Relaxed crystal structures

U2Hf (P6/mmm), relaxed in r2SCAN:
{"group": "P6/mmm", "cell": {"a": 4.924, "c": 2.949}, "sites": [["Hf", "1a", 0, 0, 0], ["U", "2d", "1/3", "2/3", 0.5]]}

U2Hf (P63/mmc), no spin, relaxed in r2SCAN:
{"group": "P6_3/mmc", "cell": {"a": 4.902, "c": 5.998}, "sites": [["Hf", "2b", 0, 0, 0.25], ["U", "4f", "1/3", "2/3", 0.4621]]}

UB (R-3m), relaxed in r2SCAN:
{"group": "R-3m", "cell": {"a": 3.063, "c": 22.023}, "sites": [["U", "6c", 0, 0, 0.0887], ["B", "6c", 0, 0, 0.3332]]}

UB (C2/m), relaxed in r2SCAN:
{"group": "C2/m", "cell": {"a": 5.404, "b": 3.025, "c": 6.473, "beta": 95.38}, "sites": [["U", "4i", 0.0399, 0, 0.309], ["B", "4i", 0.3333, 0, -0.0003]]}

UB (Amm2), relaxed in r2SCAN:
{"group": "Amm2", "cell": {"a": 13.041, "b": 3.014, "c": 5.414}, "sites": [["U", "2a", 0, 0, 0], ["U", "4c", 0.3081, 0, -0.0062], ["U", "2b", 0.5, 0, 0.1589], ["B", "4c", 0.1559, 0, 0.3328], ["B", "4c", 0.1556, 0, 0.6659]]}

UB (Cmcm), relaxed in r2SCAN:
{"group": "Cmcm", "cell": {"a": 3.026, "b": 5.407, "c": 12.887}, "sites": [["U", "8f", 0, 0.0615, 0.0955], ["B", "4c", 0, 0.3908, 0.25], ["B", "4c", 0, 0.7242, 0.25]]}

UB (C2/m), relaxed in PBE:
{"group": "C2/m", "cell": {"a": 5.416, "b": 3.032, "c": 6.497, "beta": 95.78}, "sites": [["U", "4i", 0.0421, 0, 0.3067], ["B", "4i", 0.3334, 0, -0.0005]]}

U2BeB (Cm), relaxed in PBE:
{"group": "Cm", "cell": {"a": 5.846, "b": 3.192, "c": 6.303, "beta": 99.59}, "sites": [["U", "2a", 0.037, 0, 0.306], ["U", "2a", 0.9311, 0, 0.6836], ["B", "2a", 0.3228, 0, -0.0065], ["Be", "2a", 0.653, 0, -0.0054]]}

UB (C2/m), relaxed in PBE:
{"group": "C2/m", "cell": {"a": 5.42, "b": 3.026, "c": 19.632, "beta": 91.71}, "sites": [["U", "4i", 0.0111, 0, 0.1023], ["U", "4i", 0.0376, 0, 0.306], ["U", "4i", 0.8807, 0, 0.4329], ["B", "4i", 0.3336, 0, 0], ["B", "4i", 0.3562, 0, 0.2051], ["B", "4i", 0.689, 0, 0.2055]]}

UB (C2/m), relaxed in r2SCAN:
{"group": "C2/m", "cell": {"a": 3.098, "b": 5.299, "c": 6.469, "beta": 95.2}, "sites": [["U", "4i", 0.0669, 0, 0.31], ["B", "4g", 0, 0.3334, 0]]}

UB (Cmcm), relaxed in PBE:
{"group": "Cmcm", "cell": {"a": 4.057, "b": 8.914, "c": 3.027}, "sites": [["U", "4c", 0, 0.1401, 0.25], ["B", "4c", 0, 0.4533, 0.25]]}

U2V (P6/mmm), relaxed in r2SCAN:
{"group": "P6/mmm", "cell": {"a": 4.666, "c": 2.712}, "sites": [["V", "1a", 0, 0, 0], ["U", "2d", "1/3", "2/3", 0.5]]}

U2V (P6/mmm), relaxed in PBE:
{"group": "P6/mmm", "cell": {"a": 4.699, "c": 2.735}, "sites": [["V", "1a", 0, 0, 0], ["U", "2d", "1/3", "2/3", 0.5]]}
